Relaxed surfaces of Ga2SiTe (I-42d)

Miller indices refer to the conventional cell with roughly a = 5.9 Å, c = 11.8 Å. A slab's termination, or an adsorbate's site, needn't be the most stable one. Unless it was free, the lattice is the bulk crystal's, which may come from another functional.

A (101) slab (24 Ga, 12 Si and 12 Te atoms), relaxed in r2SCAN+rVV10:
48
Lattice="5.8838 0 0 0 13.1711 0 0 0 30.0522" pbc="T T F"
Te 3.059 7.973 7.582
Ga 2.225 10.641 7.929
Te 5.003 2.029 8.025
Ga 2.009 5.821 8.787
Ga 4.133 12.289 8.758
Si 0.021 10.651 8.996
Si 3.121 3.61 9.153
Ga 4.899 8.498 9.452
Ga 1.387 1.963 9.699
Si 0.152 6.498 10.289
Si 2.689 0.021 10.424
Ga 4.493 4.699 10.847
Ga 1.324 11.307 10.928
Te 2.995 9.214 11.641
Te 5.876 2.643 11.883
Ga 3.996 0.709 12.333
Ga 1.191 7.3 12.33
Te 2.949 5.305 13.015
Te 5.755 11.873 13.111
Ga 1.53 3.216 14.045
Ga 4.31 9.727 13.959
Si 5.846 7.932 14.322
Si 2.921 1.304 14.374
Ga 4.674 5.958 15.014
Ga 1.732 12.506 15.038
Si 5.863 3.989 15.678
Si 2.904 10.533 15.73
Ga 4.472 2.077 16.007
Ga 1.369 8.737 16.093
Te 2.813 6.592 16.941
Te 0.007 13.159 17.037
Ga 1.054 4.584 17.719
Ga 4.133 11.164 17.722
Te 2.934 2.65 18.169
Te 0.053 9.251 18.411
Ga 4.266 7.158 19.124
Ga 1.551 0.594 19.205
Si 5.631 5.272 19.629
Si 3.094 11.966 19.763
Ga 4.329 3.33 20.354
Ga 1.958 9.966 20.6
Si 0.18 1.683 20.899
Si 2.963 7.813 21.056
Ga 1.191 6.175 21.294
Ga 4.951 12.643 21.266
Te 2.062 3.264 22.027
Ga 5.167 7.823 22.123
Te 0.117 10.491 22.47
